Relaxed surfaces of RuB2 (R-3m)

Miller indices refer to the conventional cell with roughly a = 2.9 Å, c = 11.0 Å. A slab's termination, or an adsorbate's site, needn't be the most stable one. Unless it was free, the lattice is the bulk crystal's, which may come from another functional.

A (10-11) slab (8 B and 4 Ru atoms), relaxed in r2SCAN:
12
Lattice="2.8952 0 0 -1.4476 3.7695 0 0 0 22.72" pbc="T T F"
B 0 2.186 7.344
Ru 1.448 3.71 7.818
B 1.448 1.57 7.948
B 1.448 2.668 9.638
Ru 1.448 0.544 10.175
B 0 2.176 10.615
B 0 3.262 12.105
Ru 0 1.124 12.545
B 1.448 2.77 13.082
B 0 0.097 14.772
Ru 1.448 1.727 14.902
B 0 3.251 15.376

A (10-11) slab with H2O added as an adsorbate (40 B, 2 H, 1 O and 20 Ru atoms), relaxed in r2SCAN with the first 30 atoms held:
63
Lattice="0 7.5389 0 -7.2381 3.7695 0 0 0 22.72" pbc="T T F"
B -2.895 2.186 6.094
B 0 2.186 6.094
B -4.343 5.955 6.094
B -1.448 5.955 6.094
B -5.79 9.725 6.094
Ru -4.343 3.71 6.568
Ru -1.448 3.71 6.568
Ru -5.79 7.48 6.568
Ru -2.895 7.48 6.568
Ru 0 7.48 6.568
B -1.448 1.57 6.698
B -5.79 5.34 6.698
B -2.895 5.34 6.698
B 0 5.34 6.698
B -4.343 9.109 6.698
B -4.343 2.668 8.388
B -1.448 2.668 8.388
B -5.79 6.437 8.388
B -2.895 6.437 8.388
B 0 6.437 8.388
Ru -5.79 4.313 8.925
Ru -2.895 4.313 8.925
Ru 0 4.313 8.925
Ru -4.343 8.082 8.925
Ru -1.448 8.082 8.925
B -2.895 2.176 9.365
B 0 2.176 9.365
B -4.343 5.945 9.365
B -1.448 5.945 9.365
B -5.79 9.715 9.365
B -2.898 3.257 10.844
B -1.442 7.026 10.846
B -5.792 3.267 10.858
B -7.222 7.029 10.868
B -4.358 7.028 10.869
Ru -7.236 4.887 11.302
Ru -4.344 4.886 11.304
Ru -1.427 4.889 11.306
Ru -5.79 8.686 11.259
Ru -2.914 8.658 11.301
B -4.353 2.77 11.846
B -1.451 2.754 11.811
B -5.791 6.511 11.829
B -2.892 6.527 11.812
B -7.227 10.31 11.854
B -1.441 3.844 13.409
B -4.376 3.861 13.44
B -2.903 7.608 13.414
B -7.206 3.867 13.47
Ru -1.46 1.706 13.633
Ru -2.887 5.468 13.637
Ru -0.021 5.491 13.687
Ru -5.796 5.599 13.682
Ru -4.313 9.254 13.671
B -2.905 3.237 14.113
B -1.438 7 14.103
B -0.021 3.288 14.165
B -4.32 7.053 14.176
B -5.784 3.305 14.291
B -5.788 7.734 14.393
O -5.707 3.468 15.907
H -4.806 3.789 16.104
H -5.777 10.102 16.258

A (10-11) slab with H2O added as an adsorbate (40 B, 2 H, 1 O and 20 Ru atoms), relaxed in r2SCAN with the first 30 atoms held:
63
Lattice="0 7.5389 0 -7.2381 3.7695 0 0 0 22.72" pbc="T T F"
B -2.895 2.186 6.094
B 0 2.186 6.094
B -4.343 5.955 6.094
B -1.448 5.955 6.094
B -5.79 9.725 6.094
Ru -4.343 3.71 6.568
Ru -1.448 3.71 6.568
Ru -5.79 7.48 6.568
Ru -2.895 7.48 6.568
Ru 0 7.48 6.568
B -1.448 1.57 6.698
B -5.79 5.34 6.698
B -2.895 5.34 6.698
B 0 5.34 6.698
B -4.343 9.109 6.698
B -4.343 2.668 8.388
B -1.448 2.668 8.388
B -5.79 6.437 8.388
B -2.895 6.437 8.388
B 0 6.437 8.388
Ru -5.79 4.313 8.925
Ru -2.895 4.313 8.925
Ru 0 4.313 8.925
Ru -4.343 8.082 8.925
Ru -1.448 8.082 8.925
B -2.895 2.176 9.365
B 0 2.176 9.365
B -4.343 5.945 9.365
B -1.448 5.945 9.365
B -5.79 9.715 9.365
B -2.9 3.257 10.845
B -1.443 7.026 10.845
B -5.791 3.268 10.858
B -7.224 7.03 10.867
B -4.357 7.03 10.867
Ru -7.237 4.887 11.303
Ru -4.344 4.887 11.303
Ru -1.429 4.889 11.305
Ru -5.791 8.688 11.257
Ru -2.914 8.659 11.306
B -1.451 2.758 11.813
B -5.79 6.517 11.823
B -2.892 6.527 11.813
B -4.354 2.769 11.851
B -7.228 10.308 11.85
B -1.441 3.842 13.416
B -7.203 3.859 13.449
B -2.902 7.612 13.415
B -4.378 3.86 13.45
Ru -1.454 1.701 13.637
Ru -2.889 5.471 13.637
Ru -0.027 5.49 13.682
Ru -5.791 5.6 13.666
Ru -4.316 9.259 13.684
B -2.906 3.235 14.112
B -1.437 7.006 14.112
B -0.022 3.286 14.174
B -4.321 7.055 14.173
B -5.791 3.298 14.297
B -5.791 7.733 14.384
O -5.795 3.576 15.896
H -6.582 4.118 16.092
H -5.009 4.12 16.096

A (10-11) slab (40 B and 20 Ru atoms), relaxed in r2SCAN with the first 30 atoms held:
60
Lattice="0 7.5389 0 -7.2381 3.7695 0 0 0 22.72" pbc="T T F"
B -2.895 2.186 6.094
B 0 2.186 6.094
B -4.343 5.955 6.094
B -1.448 5.955 6.094
B -5.79 9.725 6.094
Ru -4.343 3.71 6.568
Ru -1.448 3.71 6.568
Ru -5.79 7.48 6.568
Ru -2.895 7.48 6.568
Ru 0 7.48 6.568
B -1.448 1.57 6.698
B -5.79 5.34 6.698
B -2.895 5.34 6.698
B 0 5.34 6.698
B -4.343 9.109 6.698
B -4.343 2.668 8.388
B -1.448 2.668 8.388
B -5.79 6.437 8.388
B -2.895 6.437 8.388
B 0 6.437 8.388
Ru -5.79 4.313 8.925
Ru -2.895 4.313 8.925
Ru 0 4.313 8.925
Ru -4.343 8.082 8.925
Ru -1.448 8.082 8.925
B -2.895 2.176 9.365
B 0 2.176 9.365
B -4.343 5.945 9.365
B -1.448 5.945 9.365
B -5.79 9.715 9.365
B -2.9 3.259 10.847
B -1.442 7.028 10.847
B -5.79 3.271 10.863
B -7.222 7.033 10.869
B -4.359 7.033 10.869
Ru -7.233 4.89 11.295
Ru -4.348 4.89 11.295
Ru -1.426 4.89 11.299
Ru -5.79 8.689 11.257
Ru -2.917 8.66 11.299
B -4.35 2.765 11.843
B -1.449 2.758 11.807
B -5.79 6.51 11.83
B -2.894 6.528 11.807
B -7.231 10.304 11.843
B -1.43 3.85 13.401
B -2.912 7.619 13.401
B -7.236 3.904 13.533
B -4.345 3.904 13.533
Ru -1.486 1.716 13.628
Ru -2.857 5.486 13.628
Ru -0.02 5.52 13.694
Ru -5.79 5.561 13.679
Ru -4.323 9.29 13.694
B -2.885 3.249 14.107
B -5.79 3.251 14.094
B -1.458 7.018 14.107
B -0.028 3.295 14.167
B -4.315 7.064 14.167
B -5.791 7.687 14.373

A (10-11) slab with NH3 added as an adsorbate (40 B, 3 H, 1 N and 20 Ru atoms), relaxed in r2SCAN with the first 30 atoms held:
64
Lattice="0 7.5389 0 -7.2381 3.7695 0 0 0 22.72" pbc="T T F"
B -2.895 2.186 6.094
B 0 2.186 6.094
B -4.343 5.955 6.094
B -1.448 5.955 6.094
B -5.79 9.725 6.094
Ru -4.343 3.71 6.568
Ru -1.448 3.71 6.568
Ru -5.79 7.48 6.568
Ru -2.895 7.48 6.568
Ru 0 7.48 6.568
B -1.448 1.57 6.698
B -5.79 5.34 6.698
B -2.895 5.34 6.698
B 0 5.34 6.698
B -4.343 9.109 6.698
B -4.343 2.668 8.388
B -1.448 2.668 8.388
B -5.79 6.437 8.388
B -2.895 6.437 8.388
B 0 6.437 8.388
Ru -5.79 4.313 8.925
Ru -2.895 4.313 8.925
Ru 0 4.313 8.925
Ru -4.343 8.082 8.925
Ru -1.448 8.082 8.925
B -2.895 2.176 9.365
B 0 2.176 9.365
B -4.343 5.945 9.365
B -1.448 5.945 9.365
B -5.79 9.715 9.365
B -2.891 3.257 10.845
B -4.347 7.026 10.845
B -5.806 3.259 10.868
B 0 3.268 10.858
B -1.433 7.029 10.868
Ru 0 1.149 11.258
Ru -4.363 4.889 11.304
Ru -1.446 4.886 11.305
Ru -5.792 8.656 11.305
Ru -2.875 8.658 11.304
B -4.339 2.757 11.812
B -2.899 6.526 11.812
B 0 6.516 11.827
B -1.437 2.77 11.852
B -5.801 6.54 11.852
B -4.349 3.841 13.414
B -1.406 3.859 13.444
B -5.832 7.628 13.444
B -2.889 7.611 13.414
Ru -2.902 5.47 13.635
Ru -4.336 9.239 13.635
Ru -1.477 1.717 13.68
Ru -5.762 5.487 13.68
Ru 0 5.603 13.676
B -2.881 3.234 14.109
B -4.357 7.003 14.109
B -5.768 3.283 14.174
B -1.47 7.053 14.174
B 0 3.312 14.333
B 0 0.199 14.389
N 0 3.515 15.927
H -0.83 4.034 16.215
H -6.408 7.804 16.215
H 0 2.608 16.39
